Relaxed structures from a DFT study of interstitial H in amorphous Ga-Zn oxide (Ga:Zn = 5:1)

They can include metastable forms and reference structures, such as a clean host or a free molecule. Learned potentials proposed many of the starting structures, and made any amorphous part.

A periodic cell (Ga60HO102Zn12, charge +1), relaxed in HSE06:
175
Lattice="12.8269 0 0 0 12.8269 0 0 0 12.8269" pbc="T T T"
O 5.362 6.182 0.132
O 8.1 5.361 0.22
Ga 5.027 12.805 0.243
Ga 1.533 4.042 0.287
O 2.374 8.879 0.361
Ga 8.41 9.05 0.428
O 7.139 2.99 0.693
O 10.233 8.86 0.759
Ga 3.809 9.96 0.822
Ga 1.265 11.779 0.816
O 11.217 1.11 0.917
Ga 8.843 3.863 0.909
Ga 6.375 4.876 0.89
O 12.294 4.784 1.019
O 0.066 10.336 1.017
O 12.67 7.545 1.092
Ga 5.653 7.765 1.347
Ga 11.008 10.504 1.336
O 3.831 0.832 1.388
Ga 0.161 1.818 1.449
O 2.106 5.518 1.389
Ga 3.555 2.58 1.497
O 6.349 12.534 1.478
Ga 1.05 8.87 1.612
O 9.32 11.271 1.679
O 7.414 8.287 1.803
O 2.668 11.162 1.778
Zn 7.08 1.38 2.049
O 1.775 2.942 1.983
O 0.755 0.184 2.143
Ga 0.511 6.161 2.082
O 4.63 3.956 2.229
O 4.917 9.509 2.272
O 9.643 3.29 2.426
Ga 10.413 1.524 2.512
Ga 11.237 4.355 2.517
Ga 3.526 5.523 2.532
O 7.08 5.081 2.572
H 8.971 5.757 2.635
O 9.936 5.908 2.576
O 4.686 6.883 2.657
Zn 5.719 11.271 2.827
O 12.038 2.678 2.871
O 1.473 7.712 3.039
O 8.762 0.832 3.108
O 11.621 10.627 3.186
Ga 8.806 11.809 3.342
Zn 2.93 12.727 3.292
O 12.309 5.568 3.547
Ga 12.632 12.131 3.527
Ga 6.052 4.044 3.634
Ga 7.733 8.872 3.556
O 6.77 2.379 3.686
O 7.367 10.691 3.67
O 11.317 0.522 3.863
Zn 4.654 8.439 3.877
Zn 1.838 3.337 4.01
Ga 10.619 6.855 4.032
O 9.441 8.394 4.033
O 4.422 11.799 4.13
O 2.888 5.078 4.229
O 2.97 1.777 4.306
O 11.875 8.151 4.381
Ga 10.742 9.694 4.592
O 6.468 8.2 4.677
O 1.198 12.076 4.68
Ga 8.257 1.896 4.776
Ga 0.794 7.7 4.75
Ga 11.867 1.967 4.939
O 9.606 11.184 4.879
O 0.271 3.341 5.162
O 10.093 2.522 5.328
O 5.511 4.811 5.263
O 3.626 7.718 5.291
O 10.55 5.643 5.472
Ga 3.927 5.888 5.535
O 7.984 0.337 5.717
Ga 12.351 4.955 5.731
O 1.356 9.114 5.832
Ga 4.89 11.814 5.859
Ga 3.481 1.727 6.036
O 0.701 6.36 6.037
O 7.546 2.958 6.206
Ga 8.236 11.305 6.18
O 4.958 0.75 6.428
O 12.159 0.754 6.4
Ga 7.038 8.015 6.402
O 11.219 9.807 6.443
Ga 0.928 12.655 6.381
Ga 3.109 9.007 6.535
Ga 6.839 4.567 6.646
O 7.687 6.252 6.594
O 8.4 9.241 6.643
O 6.454 11.157 6.65
O 3.996 10.529 6.858
Zn 6.755 1.251 6.972
Ga 9.511 5.938 7.02
Ga 0.109 9.721 7.027
O 2.249 0.802 7.101
Ga 10.087 3.041 7.103
Zn 10.591 0.046 7.156
O 3.193 3.067 7.325
O 11.758 4 7.331
O 4.034 5.938 7.379
Ga 9.961 8.895 7.534
O 5.704 8.45 7.599
O 0.843 11.284 7.62
O 9.28 11.649 7.706
O 9.106 4.361 7.869
Zn 1.135 7.094 7.86
O 10.352 7.201 7.895
O 2.822 8.132 8.127
O 9.934 1.582 8.2
Ga 4.102 4.327 8.22
Ga 5.737 10.319 8.162
O 5.985 4.249 8.287
O 0.021 8.637 8.477
Ga 2.331 1.785 8.696
Ga 4.491 7.51 8.651
O 6.982 0.93 8.826
O 0.958 5.555 8.946
Ga 12.63 4.117 8.952
O 10.063 9.504 9.32
O 7.214 10.136 9.332
Ga 8.838 10.913 9.349
O 4.796 11.531 9.295
Ga 8.682 1.007 9.431
O 0.942 2.778 9.549
Ga 1.196 11.479 9.451
Zn 5.348 0.496 9.713
O 1.491 0.404 9.755
O 3.882 1.802 9.759
Zn 9.466 4.046 9.809
Ga 11.81 9.289 9.831
Ga 6.453 4.981 9.941
O 3.45 4.454 9.958
O 5.362 6.471 9.986
O 12.273 11.094 9.964
O 11.336 4.195 10.24
O 8.182 5.459 10.195
O 4.812 8.914 10.167
Ga 2.007 5.534 10.436
O 2.189 10.283 10.403
O 9.047 12.325 10.476
Ga 3.99 10.539 10.578
O 8.638 2.422 10.656
O 11.484 1.043 10.936
Ga 0.521 1.509 10.96
Ga 4.192 3.083 11.028
O 2.797 7.08 11.009
Zn 6.717 9.307 11.002
O 5.977 3.639 11.139
O 12.466 8.5 11.315
Zn 1.629 8.631 11.378
Ga 11.84 12.097 11.431
Ga 4.582 7.279 11.52
O 5.72 1.008 11.694
O 0.797 5.022 11.706
Ga 8.737 6.367 11.665
Ga 7.164 2.165 11.803
O 8.006 7.996 11.783
Ga 11.682 4.745 12
O 10.59 6.332 11.953
O 0.675 12.551 12.123
Ga 10.279 1.719 12.193
O 4.283 11.259 12.308
O 7.71 10.507 12.379
O 10.63 11.293 12.443
O 10.234 3.53 12.546
O 0.564 2.471 12.559
O 3.296 3.34 12.607
Ga 11.417 7.805 12.647
Ga 8.834 11.926 12.585
O 5.086 8.676 12.664
O 8.64 0.933 12.758

A periodic cell (Ga60HO102Zn12, charge +1), relaxed in r2SCAN:
175
Lattice="12.8269 0 0 0 12.8269 0 0 0 12.8269" pbc="T T T"
O 5.387 5.959 0.013
Ga 1.494 4.064 0.302
O 2.589 8.601 0.279
Ga 5.076 12.718 0.254
O 7.917 5.487 0.49
Ga 6.522 7.342 0.648
O 10.336 8.849 0.611
Ga 8.546 9.328 0.626
O 6.798 2.807 0.731
Ga 3.949 9.78 0.82
O 0.046 10.295 0.785
Ga 1.265 11.735 0.784
O 11.205 1.111 0.925
Ga 6.161 4.509 0.859
O 12.463 4.834 0.994
O 12.825 7.628 1.065
O 3.746 0.659 1.348
Ga 11.065 10.454 1.302
Ga 0.161 1.773 1.417
O 2.174 5.504 1.366
Ga 3.51 2.426 1.461
O 6.368 12.457 1.528
Ga 1.267 9.004 1.567
H 4.034 7.3 1.67
O 2.43 10.705 1.75
O 9.237 10.764 1.844
O 7.53 8.327 1.85
Zn 7.129 1.337 1.989
O 1.785 2.899 2.001
Ga 8.634 4.84 2.077
Ga 0.602 6.243 2.079
O 0.855 0.16 2.152
O 4.601 3.822 2.274
Ga 11.338 4.376 2.416
O 10.082 5.911 2.444
O 4.529 6.868 2.388
O 4.929 9.635 2.35
Ga 10.38 1.607 2.487
O 9.623 3.364 2.548
Ga 3.491 5.352 2.588
O 6.885 4.949 2.67
O 12.058 2.688 2.823
Zn 5.661 11.328 2.933
O 8.777 0.755 3.045
O 1.593 7.742 3.015
O 11.728 10.634 3.12
Ga 8.799 11.742 3.32
Zn 2.798 0.002 3.505
Ga 12.636 12.173 3.521
O 12.452 5.525 3.552
Ga 7.718 8.894 3.608
O 6.765 2.226 3.719
Zn 4.704 8.38 3.738
O 11.302 0.55 3.821
Ga 5.923 3.815 3.776
Ga 10.596 6.86 3.938
O 7.322 10.728 3.91
Zn 1.783 3.307 3.992
O 9.442 8.395 4.032
O 11.9 8.134 4.232
O 4.327 11.886 4.184
O 3.035 1.851 4.328
O 2.899 5.021 4.288
Ga 10.798 9.68 4.509
O 6.453 8.088 4.637
Ga 0.814 7.719 4.685
O 1.174 12.197 4.722
Ga 8.302 1.865 4.77
O 9.68 11.175 4.842
Ga 11.852 1.976 4.925
O 0.281 3.313 5.178
O 3.705 7.681 5.226
O 10.079 2.537 5.317
O 5.48 4.715 5.343
O 10.533 5.646 5.379
Ga 12.365 4.992 5.609
Ga 3.926 5.864 5.589
O 8.215 0.32 5.801
O 1.382 9.148 5.759
Ga 4.828 11.83 5.91
O 0.707 6.397 6
Ga 3.487 1.759 6.08
Ga 8.179 11.148 6.067
O 7.527 2.902 6.193
O 12.026 0.759 6.386
Ga 6.986 7.949 6.386
O 11.258 9.747 6.36
O 4.966 0.769 6.473
Ga 3.136 8.976 6.457
Ga 0.812 12.72 6.451
O 7.684 6.22 6.563
O 8.356 9.184 6.573
Ga 6.904 4.518 6.722
O 6.429 11.217 6.688
Zn 10.237 0.103 6.797
O 3.978 10.509 6.877
Zn 6.802 1.172 6.964
Ga 9.536 5.944 6.955
Ga 0.139 9.73 6.985
O 2.209 0.832 7.096
Ga 10.088 3.068 7.104
O 11.721 4.061 7.257
O 3.204 3.081 7.363
O 4.058 5.933 7.422
Ga 9.965 8.92 7.464
O 5.681 8.436 7.595
O 0.798 11.305 7.64
O 9.264 11.481 7.593
Zn 1.114 7.112 7.83
O 10.371 7.218 7.821
O 9.054 4.388 7.853
O 9.898 1.569 8.129
O 2.805 8.138 8.061
Ga 5.714 10.3 8.171
Ga 4.158 4.312 8.252
O 6.036 4.236 8.354
O 0.034 8.664 8.446
Ga 2.316 1.782 8.716
Ga 4.449 7.508 8.66
O 6.992 0.895 8.821
O 0.996 5.523 8.839
Ga 12.615 4.133 8.869
Ga 8.801 10.87 9.247
O 10.043 9.464 9.293
O 4.776 11.518 9.303
Ga 8.692 1.081 9.41
O 7.181 10.07 9.368
O 0.926 2.804 9.528
Ga 1.124 11.476 9.483
O 1.425 0.412 9.743
Zn 5.366 0.471 9.723
O 3.868 1.746 9.785
Zn 9.46 4.1 9.83
Ga 11.797 9.269 9.809
O 3.479 4.421 9.977
Ga 6.455 4.988 10.029
O 5.379 6.486 9.991
O 12.224 11.075 10.063
O 11.332 4.251 10.152
O 4.74 8.899 10.188
Ga 1.992 5.474 10.362
O 8.181 5.459 10.372
O 2.142 10.3 10.447
O 9.047 12.315 10.358
Ga 3.946 10.54 10.585
O 8.64 2.457 10.663
Ga 0.464 1.546 10.938
O 2.78 7.05 10.853
O 11.432 1.08 10.973
Ga 4.183 3.038 11.043
Zn 6.691 9.288 11.073
O 5.972 3.587 11.156
O 12.524 8.38 11.206
Zn 1.639 8.586 11.354
Ga 4.5 7.279 11.484
Ga 11.81 12.142 11.503
O 0.808 4.995 11.646
O 5.787 0.872 11.674
Ga 7.178 2.144 11.859
Ga 8.791 6.28 11.88
Ga 11.694 4.705 11.966
O 10.624 6.327 11.987
O 7.855 7.883 12.116
Ga 8.78 12.028 12.227
O 0.663 12.614 12.152
Ga 10.259 1.891 12.253
O 7.753 10.53 12.291
O 4.315 11.145 12.354
O 0.583 2.474 12.555
O 3.315 3.305 12.636
O 10.328 3.647 12.614
Ga 11.552 7.767 12.628
O 10.541 11.449 12.56
O 8.615 0.959 12.741
O 5.286 8.518 12.667

A periodic cell (Ga60HO102Zn12, charge +1), relaxed in HSE06:
175
Lattice="12.8269 0 0 0 12.8269 0 0 0 12.8269" pbc="T T T"
Ga 5.085 12.737 0.222
Ga 1.478 4.067 0.318
O 8.093 5.158 0.281
O 2.545 8.627 0.313
Ga 6.326 4.498 0.513
O 10.324 8.844 0.599
Ga 8.533 9.3 0.634
O 6.721 2.722 0.712
Ga 6.316 7.482 0.783
Ga 3.897 9.821 0.82
O 0.036 10.315 0.831
Ga 1.269 11.747 0.846
O 11.26 1.041 0.999
O 12.464 4.846 0.995
O 12.795 7.635 1.082
O 3.745 0.696 1.238
Ga 11.047 10.442 1.313
Ga 3.519 2.444 1.45
O 2.154 5.508 1.383
Ga 0.2 1.775 1.472
O 6.343 12.472 1.53
Ga 1.232 9.01 1.592
H 3.864 7.352 1.703
O 2.421 10.707 1.794
O 9.225 10.737 1.85
O 7.501 8.333 1.883
Zn 7.1 1.334 2.042
O 1.792 2.898 2.017
Ga 8.643 4.799 2.002
Ga 0.587 6.251 2.085
O 0.871 0.155 2.224
O 4.483 6.913 2.31
O 4.929 9.627 2.316
O 4.535 3.784 2.351
Ga 11.334 4.373 2.402
O 10.053 5.893 2.434
Ga 10.394 1.601 2.519
O 9.636 3.348 2.539
O 6.87 4.994 2.464
Ga 3.508 5.338 2.559
O 12.059 2.696 2.833
Zn 5.64 11.324 2.919
O 8.783 0.743 3.04
O 1.564 7.754 3.026
O 11.696 10.647 3.133
Ga 8.787 11.737 3.31
O 12.412 5.548 3.544
Ga 5.957 3.898 3.645
Ga 7.729 8.909 3.633
Ga 12.605 12.17 3.559
Zn 2.727 12.786 3.626
O 6.839 2.329 3.707
Zn 4.715 8.396 3.731
O 11.308 0.574 3.868
Ga 10.597 6.837 3.923
O 7.307 10.734 3.899
Zn 1.813 3.33 4.009
O 9.441 8.38 4.025
O 11.883 8.132 4.231
O 4.309 11.86 4.191
O 2.899 5.063 4.272
O 2.955 1.805 4.395
Ga 10.782 9.668 4.51
O 6.459 8.088 4.636
Ga 0.787 7.723 4.692
Ga 8.313 1.9 4.791
O 9.656 11.157 4.829
O 1.117 12.152 4.788
Ga 11.858 2.002 4.954
O 0.276 3.344 5.166
O 3.721 7.698 5.215
O 10.081 2.556 5.337
O 5.53 4.768 5.251
O 10.53 5.654 5.39
Ga 3.962 5.879 5.545
Ga 12.35 5 5.622
O 8.217 0.333 5.785
O 1.375 9.137 5.774
Ga 4.826 11.807 5.911
O 0.685 6.402 5.998
Ga 3.465 1.734 6.121
Ga 8.18 11.157 6.062
O 7.519 2.905 6.219
O 12.022 0.795 6.418
Ga 6.999 7.947 6.381
O 11.262 9.749 6.353
O 4.951 0.746 6.458
Ga 3.129 8.968 6.455
Ga 0.788 12.737 6.502
O 7.676 6.215 6.57
O 8.363 9.184 6.561
Ga 6.873 4.523 6.685
O 6.43 11.202 6.676
Zn 10.22 0.134 6.804
Zn 6.785 1.173 6.942
O 3.978 10.493 6.876
Ga 9.526 5.948 6.961
Ga 0.137 9.739 6.989
Ga 10.107 3.077 7.127
O 2.196 0.824 7.155
O 11.746 4.045 7.268
O 3.218 3.059 7.398
O 4.099 5.917 7.374
Ga 9.968 8.928 7.456
O 5.7 8.442 7.583
O 9.27 11.482 7.573
O 0.78 11.308 7.668
Zn 1.099 7.098 7.828
O 10.347 7.229 7.819
O 9.078 4.394 7.854
O 2.818 8.099 8.043
O 9.89 1.58 8.144
Ga 4.151 4.325 8.249
Ga 5.731 10.298 8.174
O 6.029 4.228 8.345
O 0.03 8.658 8.437
Ga 4.471 7.5 8.614
O 6.989 0.834 8.78
Ga 2.336 1.784 8.766
Ga 12.623 4.119 8.89
O 0.996 5.517 8.858
Ga 8.811 10.882 9.225
O 10.063 9.488 9.277
O 4.79 11.505 9.303
Ga 8.66 1.098 9.399
O 7.205 10.062 9.358
Ga 1.151 11.47 9.499
O 0.918 2.776 9.551
Zn 5.37 0.47 9.719
O 1.482 0.395 9.799
O 3.896 1.784 9.835
Zn 9.441 4.124 9.837
Ga 11.807 9.258 9.806
O 5.359 6.477 9.945
O 3.466 4.445 9.964
Ga 6.473 5.007 9.993
O 11.319 4.273 10.142
O 12.264 11.05 10.091
O 4.769 8.895 10.163
O 8.178 5.545 10.299
O 9.041 12.323 10.333
Ga 1.986 5.495 10.381
O 2.17 10.276 10.43
O 8.527 2.503 10.594
Ga 3.966 10.528 10.585
O 2.779 7.051 10.899
O 11.484 1.028 11.003
Ga 0.502 1.519 10.979
Ga 4.181 3.108 11.063
Zn 6.726 9.28 11.064
O 12.514 8.376 11.214
O 5.961 3.717 11.269
Ga 4.524 7.296 11.436
Zn 1.634 8.592 11.377
Ga 11.865 12.094 11.538
O 5.875 0.817 11.637
O 0.801 4.971 11.645
Ga 7.243 2.069 11.885
Ga 8.761 6.313 11.854
Ga 11.691 4.705 11.952
O 10.603 6.322 11.984
O 7.788 7.856 12.205
Ga 8.809 12.004 12.187
O 0.701 12.586 12.189
Ga 10.382 1.81 12.324
O 7.778 10.514 12.287
O 4.295 11.164 12.346
O 0.613 2.442 12.592
O 3.308 3.363 12.646
O 10.437 3.556 12.618
Ga 11.538 7.752 12.628
O 5.205 8.581 12.639
O 10.554 11.436 12.561
O 8.697 0.944 12.691
O 5.461 6.034 12.805

A periodic cell (Ga60HO102Zn12, charge +1), relaxed in r2SCAN:
175
Lattice="12.8269 0 0 0 12.8269 0 0 0 12.8269" pbc="T T T"
O 5.446 6.047 0.04
O 4.998 8.501 0.026
O 8.152 5.103 0.185
Ga 1.528 4.094 0.326
O 2.343 8.53 0.325
Ga 5.077 12.747 0.264
H 2.53 7.575 0.398
Ga 6.369 4.534 0.5
Ga 8.424 9.198 0.518
O 10.261 8.834 0.594
O 6.699 2.735 0.71
O 12.795 10.326 0.779
Ga 1.234 11.734 0.799
Ga 3.883 9.791 0.894
O 11.283 1.017 0.963
O 12.539 4.854 1.018
O 12.691 7.64 1.183
O 3.749 0.713 1.325
O 2.22 5.641 1.326
Ga 5.832 7.449 1.309
Ga 10.967 10.448 1.279
Ga 0.224 1.777 1.433
Ga 3.567 2.489 1.475
O 6.358 12.481 1.552
Ga 1.051 9.052 1.695
O 2.349 10.605 1.726
O 7.418 8.288 1.833
O 9.171 10.764 1.8
Ga 8.712 4.796 1.918
Zn 7.104 1.362 2.039
O 1.813 2.959 1.993
Ga 0.609 6.25 2.118
O 0.915 0.149 2.193
O 4.548 3.849 2.346
Ga 11.372 4.358 2.397
O 6.951 5.011 2.42
O 10.115 5.897 2.387
O 4.907 9.632 2.405
Ga 10.414 1.59 2.484
Ga 3.571 5.472 2.541
O 9.664 3.346 2.553
O 4.738 6.841 2.652
O 12.098 2.674 2.82
Zn 5.653 11.346 2.947
O 8.789 0.768 3.023
O 1.557 7.795 3.055
O 11.738 10.608 3.101
Ga 8.787 11.755 3.276
Zn 2.755 0.067 3.547
Ga 12.626 12.157 3.539
Ga 5.985 3.96 3.606
O 12.449 5.525 3.57
Ga 7.717 8.915 3.573
O 6.841 2.365 3.697
O 11.32 0.554 3.843
Zn 4.636 8.429 3.837
Ga 10.594 6.842 3.905
O 7.316 10.752 3.9
Zn 1.83 3.41 3.983
O 9.442 8.39 3.973
O 2.872 5.13 4.239
O 4.283 11.901 4.17
O 11.89 8.123 4.268
O 2.982 1.876 4.351
Ga 10.79 9.672 4.5
O 6.454 8.161 4.649
Ga 0.805 7.729 4.74
Ga 8.339 1.931 4.754
O 9.683 11.176 4.792
O 1.158 12.168 4.751
Ga 11.901 1.998 4.917
O 0.314 3.343 5.169
O 5.539 4.783 5.241
O 10.125 2.555 5.317
O 3.67 7.721 5.304
O 10.532 5.658 5.377
Ga 3.968 5.89 5.522
Ga 12.367 5.001 5.618
O 8.235 0.36 5.76
O 1.38 9.15 5.824
Ga 4.82 11.86 5.888
O 0.704 6.403 6.034
Ga 8.191 11.183 6.019
Ga 3.483 1.778 6.081
O 7.58 2.93 6.208
O 4.979 0.799 6.44
O 12.059 0.797 6.396
Ga 7.015 7.982 6.373
O 11.269 9.776 6.356
Ga 3.125 9.006 6.538
O 8.382 9.216 6.538
Ga 0.827 12.732 6.476
Ga 6.89 4.542 6.649
O 7.689 6.245 6.574
O 6.434 11.251 6.638
Zn 10.246 0.167 6.755
Zn 6.822 1.202 6.931
O 3.992 10.543 6.897
Ga 9.545 5.972 6.959
Ga 0.128 9.759 7.024
O 2.244 0.819 7.12
Ga 10.125 3.095 7.102
O 11.767 4.074 7.27
O 3.197 3.094 7.365
O 4.118 5.925 7.369
Ga 9.969 8.953 7.452
O 9.302 11.522 7.528
O 5.705 8.467 7.589
O 0.826 11.319 7.674
Zn 1.123 7.117 7.842
O 10.383 7.255 7.815
O 9.106 4.412 7.851
O 9.918 1.598 8.129
O 2.852 8.13 8.146
Ga 5.731 10.346 8.13
Ga 4.171 4.317 8.236
O 6.049 4.205 8.307
O 0.073 8.678 8.485
Ga 4.52 7.453 8.597
Ga 2.362 1.786 8.735
O 7.007 0.895 8.786
Ga 12.656 4.135 8.886
O 1.027 5.544 8.88
O 7.249 10.115 9.24
Ga 8.846 10.951 9.186
O 10.066 9.523 9.27
O 4.812 11.504 9.338
Ga 8.694 1.132 9.398
O 0.956 2.789 9.534
Ga 1.201 11.472 9.512
Zn 5.395 0.475 9.717
O 1.521 0.403 9.787
O 3.937 1.802 9.787
Zn 9.491 4.131 9.817
Ga 11.79 9.264 9.826
Ga 6.525 4.976 9.945
O 5.412 6.459 9.934
O 3.508 4.453 9.962
O 12.304 11.046 10.091
O 11.36 4.236 10.161
O 8.219 5.539 10.232
O 4.914 8.891 10.295
O 9.05 12.356 10.34
Ga 2.042 5.506 10.392
O 2.24 10.271 10.447
O 8.615 2.507 10.647
Ga 4.058 10.511 10.656
Zn 6.892 9.22 10.89
O 11.488 1.054 10.969
Ga 0.519 1.535 10.957
O 2.849 7.055 10.974
Ga 4.218 3.097 11.055
O 6.008 3.702 11.233
O 12.505 8.362 11.23
Zn 1.613 8.57 11.167
Ga 4.658 7.271 11.473
Ga 11.836 12.116 11.506
O 5.844 0.831 11.655
O 0.841 5.004 11.654
Ga 8.765 6.337 11.796
Ga 7.243 2.081 11.887
Ga 11.731 4.706 11.964
O 10.626 6.297 11.976
O 7.932 7.946 11.956
Ga 8.764 11.994 12.206
O 0.692 12.592 12.151
Ga 10.363 1.823 12.293
O 7.691 10.533 12.26
O 4.249 11.165 12.427
O 10.524 11.421 12.505
O 0.653 2.459 12.567
O 3.349 3.366 12.64
O 8.683 0.945 12.717
O 10.527 3.547 12.709
Ga 11.501 7.747 12.651

A periodic cell (Ga60HO102Zn12, charge +1), relaxed in HSE06:
175
Lattice="12.8269 0 0 0 12.8269 0 0 0 12.8269" pbc="T T T"
O 5.468 6.051 0.019
O 4.985 8.486 0.032
O 8.174 5.121 0.18
Ga 5.089 12.747 0.246
Ga 1.511 4.093 0.335
O 2.345 8.537 0.316
Ga 6.399 4.534 0.439
H 2.537 7.588 0.377
Ga 8.433 9.203 0.518
O 10.27 8.84 0.584
O 6.731 2.74 0.69
O 12.796 10.333 0.814
Ga 1.239 11.738 0.833
Ga 3.894 9.793 0.889
O 11.301 1.018 0.997
O 12.524 4.849 1.016
O 3.752 0.735 1.244
O 12.704 7.639 1.162
O 2.204 5.626 1.343
Ga 5.837 7.433 1.296
Ga 10.965 10.444 1.289
Ga 0.238 1.78 1.465
Ga 3.558 2.493 1.455
O 6.339 12.5 1.562
Ga 1.062 9.046 1.687
O 2.356 10.593 1.719
O 7.413 8.292 1.822
O 9.173 10.743 1.811
Ga 8.71 4.801 1.914
Zn 7.101 1.372 2.044
O 1.814 2.95 2.003
Ga 0.598 6.253 2.114
O 0.912 0.143 2.226
O 4.531 3.831 2.36
Ga 11.373 4.366 2.409
O 6.947 5.005 2.389
O 10.105 5.892 2.408
O 4.901 9.638 2.404
Ga 10.416 1.598 2.503
O 9.676 3.352 2.526
Ga 3.568 5.46 2.537
O 4.736 6.827 2.632
O 12.096 2.684 2.833
Zn 5.64 11.35 2.948
O 8.794 0.765 3.018
O 1.537 7.798 3.055
O 11.712 10.627 3.113
Ga 8.779 11.754 3.269
Zn 2.711 0.042 3.644
Ga 5.987 3.971 3.584
O 12.442 5.538 3.565
Ga 7.718 8.92 3.559
Ga 12.603 12.162 3.558
O 6.862 2.39 3.691
Zn 4.658 8.411 3.823
O 11.319 0.575 3.862
Ga 10.587 6.847 3.911
O 7.312 10.751 3.886
Zn 1.839 3.41 3.998
O 9.436 8.391 3.973
O 2.882 5.128 4.239
O 4.272 11.895 4.185
O 11.878 8.131 4.261
O 2.947 1.858 4.399
Ga 10.775 9.675 4.497
O 6.471 8.156 4.643
Ga 0.786 7.737 4.735
Ga 8.331 1.94 4.766
O 9.666 11.174 4.786
O 1.116 12.156 4.789
Ga 11.892 2.018 4.929
O 0.301 3.362 5.164
O 5.551 4.795 5.22
O 10.113 2.57 5.323
O 3.688 7.721 5.301
O 10.537 5.671 5.388
Ga 3.981 5.894 5.507
Ga 12.362 5.011 5.624
O 8.228 0.364 5.75
O 1.381 9.141 5.83
Ga 4.818 11.841 5.896
O 0.693 6.413 6.027
Ga 8.189 11.179 6.015
Ga 3.47 1.761 6.116
O 7.553 2.93 6.209
O 11.271 9.772 6.347
O 4.961 0.778 6.444
O 12.046 0.822 6.406
Ga 7.026 7.98 6.365
Ga 3.126 8.992 6.534
O 8.387 9.214 6.536
Ga 0.8 12.75 6.507
Ga 6.879 4.545 6.641
O 7.688 6.24 6.57
O 6.433 11.233 6.627
Zn 10.225 0.184 6.749
Zn 6.804 1.199 6.92
O 3.997 10.522 6.897
Ga 9.539 5.97 6.963
Ga 0.128 9.766 7.016
Ga 10.14 3.099 7.111
O 2.221 0.823 7.154
O 11.778 4.067 7.274
O 3.211 3.075 7.396
O 4.124 5.912 7.352
Ga 9.973 8.953 7.444
O 9.299 11.523 7.513
O 5.721 8.459 7.588
O 0.803 11.325 7.685
O 9.114 4.411 7.845
Zn 1.118 7.11 7.84
O 10.359 7.258 7.819
O 9.907 1.604 8.128
O 2.864 8.108 8.134
Ga 5.744 10.338 8.129
Ga 4.17 4.322 8.239
O 6.045 4.219 8.306
O 0.069 8.679 8.469
Ga 4.531 7.437 8.572
O 7.001 0.852 8.762
Ga 2.363 1.787 8.766
Ga 12.659 4.132 8.894
O 1.022 5.544 8.891
O 7.262 10.111 9.232
Ga 8.851 10.953 9.166
O 10.084 9.54 9.25
O 4.826 11.491 9.335
Ga 8.673 1.13 9.382
O 0.946 2.778 9.547
Ga 1.209 11.473 9.516
Zn 5.396 0.473 9.722
O 1.527 0.4 9.812
O 3.933 1.804 9.825
Zn 9.479 4.126 9.821
Ga 11.799 9.266 9.814
Ga 6.521 4.983 9.944
O 5.395 6.456 9.922
O 3.492 4.458 9.954
O 11.354 4.256 10.149
O 12.325 11.036 10.109
O 8.211 5.544 10.235
O 4.931 8.891 10.306
O 9.055 12.355 10.316
Ga 2.032 5.511 10.403
O 2.257 10.27 10.428
O 8.544 2.518 10.593
Ga 4.07 10.506 10.653
Zn 6.905 9.229 10.889
O 11.511 1.032 10.991
Ga 0.529 1.528 10.979
O 2.842 7.051 10.988
Ga 4.206 3.126 11.062
O 5.987 3.735 11.249
O 12.504 8.37 11.221
Zn 1.616 8.581 11.165
Ga 4.655 7.275 11.464
Ga 11.868 12.097 11.527
O 5.893 0.804 11.646
O 0.833 4.99 11.656
Ga 8.776 6.35 11.784
Ga 7.27 2.057 11.888
O 7.954 7.957 11.95
Ga 11.723 4.708 11.954
O 10.633 6.304 11.973
Ga 8.788 11.993 12.173
O 0.711 12.579 12.176
Ga 10.413 1.796 12.325
O 7.714 10.54 12.257
O 4.272 11.155 12.42
O 10.538 11.434 12.52
O 0.656 2.445 12.589
O 3.332 3.393 12.639
Ga 11.507 7.754 12.642
O 8.722 0.942 12.681
O 10.521 3.531 12.659
